Relaxed crystal structures

GaBF4 (Pnma), relaxed in r2SCAN:
{"group": "Pnma", "cell": {"a": 8.657, "b": 5.447, "c": 7.077}, "sites": [["Ga", "4c", 0.1919, 0.25, 0.1808], ["B", "4c", 0.075, 0.25, 0.6795], ["F", "4c", 0.1932, 0.25, 0.5429], ["F", "4c", 0.9303, 0.25, 0.5951], ["F", "8d", 0.0919, 0.0393, 0.7936]]}

GaF2 (Pnma), relaxed in r2SCAN:
{"group": "Pnma", "cell": {"a": 12.983, "b": 7.284, "c": 7.457}, "sites": [["Ga", "4c", 0.508, 0.25, 0.4211], ["Ga", "4c", 0.5277, 0.25, 0.8971], ["Ga", "8d", 0.2478, 0.0006, 0.2305], ["F", "8d", 0.2336, 0.051, 0.4805], ["F", "4c", 0.2876, 0.25, 0.1896], ["F", "4c", 0.2089, 0.75, 0.2701], ["F", "8d", 0.3868, 0.9374, 0.2613], ["F", "8d", 0.1095, 0.0585, 0.1979]]}

NaGaF4 (Pnma), no spin, relaxed in r2SCAN:
{"group": "Pnma", "cell": {"a": 10.958, "b": 7.239, "c": 7.467}, "sites": [["Na", "4c", 0.5117, 0.25, 0.3773], ["Na", "4c", 0.5342, 0.25, 0.8725], ["Ga", "8d", 0.2454, -0.0014, 0.3734], ["F", "8d", 0.2357, 0.0606, 0.6237], ["F", "4c", 0.2974, 0.25, 0.3239], ["F", "4c", 0.1892, 0.75, 0.4207], ["F", "8d", 0.4059, 0.9363, 0.399], ["F", "8d", 0.0839, 0.0605, 0.3518]]}

GaBF4 (P213), relaxed in r2SCAN:
{"group": "P2_13", "cell": {"a": 7.048}, "sites": [["Ga", "4a", 0.8415, 0.8415, 0.8415], ["B", "4a", 0.1663, 0.1663, 0.1663], ["F", "4a", 0.2815, 0.2815, 0.2815], ["F", "12b", 0.869, 0.7598, 0.5058]]}

Ga12O17 (P63mc), relaxed in r2SCAN:
{"group": "P6_3mc", "cell": {"a": 5.847, "c": 23.656}, "sites": [["Ga", "2b", "1/3", "2/3", 0.77], ["Ga", "6c", 0.8322, 0.1678, 0.1045], ["Ga", "6c", 0.8334, 0.1666, 0.3924], ["Ga", "2b", "1/3", "2/3", 0.0227], ["Ga", "2b", "1/3", "2/3", 0.474], ["Ga", "2b", "1/3", "2/3", 0.1725], ["Ga", "2b", "1/3", "2/3", 0.3212], ["Ga", "2a", 0, 0, -0.0019], ["O", "6c", 0.1568, 0.8432, 0.0461], ["O", "6c", 0.158, 0.842, 0.4464], ["O", "6c", 0.5017, 0.4983, 0.1413], ["O", "6c", 0.5069, 0.4931, 0.3498], ["O", "2b", "1/3", "2/3", 0.5528], ["O", "2b", "1/3", "2/3", 0.9412], ["O", "2a", 0, 0, 0.1382], ["O", "2a", 0, 0, 0.3562], ["O", "2b", "1/3", "2/3", 0.2472]]}

Ga3F8 (C2/c), relaxed in r2SCAN:
{"group": "C2/c", "cell": {"a": 41.241, "b": 4.924, "c": 5.259, "beta": 98.34}, "sites": [["Ga", "4e", 0, 0.2473, 0.25], ["Ga", "4c", 0.25, 0.25, 0], ["Ga", "8f", 0.3378, 0.2498, 0.0468], ["Ga", "8f", 0.4252, 0.2556, 0.0902], ["F", "8f", 0.2939, 0.3714, 0.0234], ["F", "8f", 0.3817, 0.1253, 0.0707], ["F", "8f", 0.4682, 0.3844, 0.1104], ["F", "8f", 0.2394, 0.4402, 0.6853], ["F", "8f", 0.3484, 0.4402, 0.3617], ["F", "8f", 0.3272, 0.0598, 0.7321], ["F", "8f", 0.4131, 0.4372, 0.7723], ["F", "8f", 0.4367, 0.0567, 0.4031]]}

Ga3F8 (I4/mmm), relaxed in r2SCAN:
{"group": "I4/mmm", "cell": {"a": 7.242, "c": 14.548}, "sites": [["Ga", "4e", 0, 0, 0.0819], ["Ga", "8f", 0.25, 0.25, 0.25], ["F", "16m", 0.1752, 0.1752, 0.1314], ["F", "16n", 0, 0.2606, 0.2888]]}

Ga3F8 (Immm), relaxed in r2SCAN:
{"group": "Immm", "cell": {"a": 7.402, "b": 7.153, "c": 12.222}, "sites": [["Ga", "4e", 0.1633, 0, 0], ["Ga", "8k", 0.25, 0.25, 0.25], ["F", "16o", 0.2645, 0.1784, 0.1017], ["F", "8m", 0.1987, 0, 0.291], ["F", "8l", 0, 0.2962, 0.231]]}

Ga3F8 (C2/m), relaxed in r2SCAN:
{"group": "C2/m", "cell": {"a": 13.458, "b": 7.358, "c": 7.142, "beta": 117.76}, "sites": [["Ga", "4g", 0, 0.1611, 0], ["Ga", "4e", 0.25, 0.25, 0], ["Ga", "4f", 0.25, 0.25, 0.5], ["F", "8j", 0.1028, 0.3059, 0.9554], ["F", "8j", 0.1001, 0.2074, 0.3039], ["F", "8j", 0.2962, 0.2065, 0.2877], ["F", "4i", 0.2063, 0, 0.9417], ["F", "4i", 0.2701, 0, 0.5761]]}

Ga3F8 (C2/c), relaxed in PBE0:
{"group": "C2/c", "cell": {"a": 41.824, "b": 5.048, "c": 5.292, "beta": 97.21}, "sites": [["Ga", "4e", 0, 0.2345, 0.25], ["Ga", "4c", 0.25, 0.25, 0], ["Ga", "8f", 0.3378, 0.2496, 0.0541], ["Ga", "8f", 0.4251, 0.2551, 0.103], ["F", "8f", 0.2939, 0.3492, 0.0272], ["F", "8f", 0.3816, 0.1442, 0.0809], ["F", "8f", 0.4678, 0.3676, 0.1243], ["F", "8f", 0.2414, 0.4526, 0.698], ["F", "8f", 0.3465, 0.4532, 0.3557], ["F", "8f", 0.329, 0.0471, 0.7523], ["F", "8f", 0.4145, 0.4499, 0.7975], ["F", "8f", 0.4351, 0.0449, 0.4036]]}

Ga3F8 (Cc), relaxed in r2SCAN:
{"group": "Cc", "cell": {"a": 42.061, "b": 5.013, "c": 5.162, "beta": 96.34}, "sites": [["Ga", "4a", 0, 0.0631, 0], ["Ga", "4a", 0.0775, 0.2536, 0.1119], ["Ga", "4a", 0.1635, 0.2499, 0.2424], ["Ga", "4a", 0.2498, 0.2499, 0.3704], ["Ga", "4a", 0.3365, 0.2499, 0.4468], ["Ga", "4a", 0.4225, 0.2463, 0.4736], ["F", "4a", 0.0342, 0.3445, 0.0448], ["F", "4a", 0.0679, 0.0638, 0.4132], ["F", "4a", 0.0877, 0.4361, 0.8117], ["F", "4a", 0.1205, 0.1358, 0.1778], ["F", "4a", 0.1535, 0.44, 0.5393], ["F", "4a", 0.1735, 0.06, 0.9455], ["F", "4a", 0.2066, 0.363, 0.3069], ["F", "4a", 0.24, 0.06, 0.6675], ["F", "4a", 0.2594, 0.4404, 0.0736], ["F", "4a", 0.2932, 0.1394, 0.4335], ["F", "4a", 0.3269, 0.4402, 0.1327], ["F", "4a", 0.3463, 0.0601, 0.7618], ["F", "4a", 0.3796, 0.3631, 0.4615], ["F", "4a", 0.4123, 0.064, 0.1549], ["F", "4a", 0.4321, 0.4362, 0.7922], ["F", "4a", 0.4659, 0.1552, 0.4841]]}
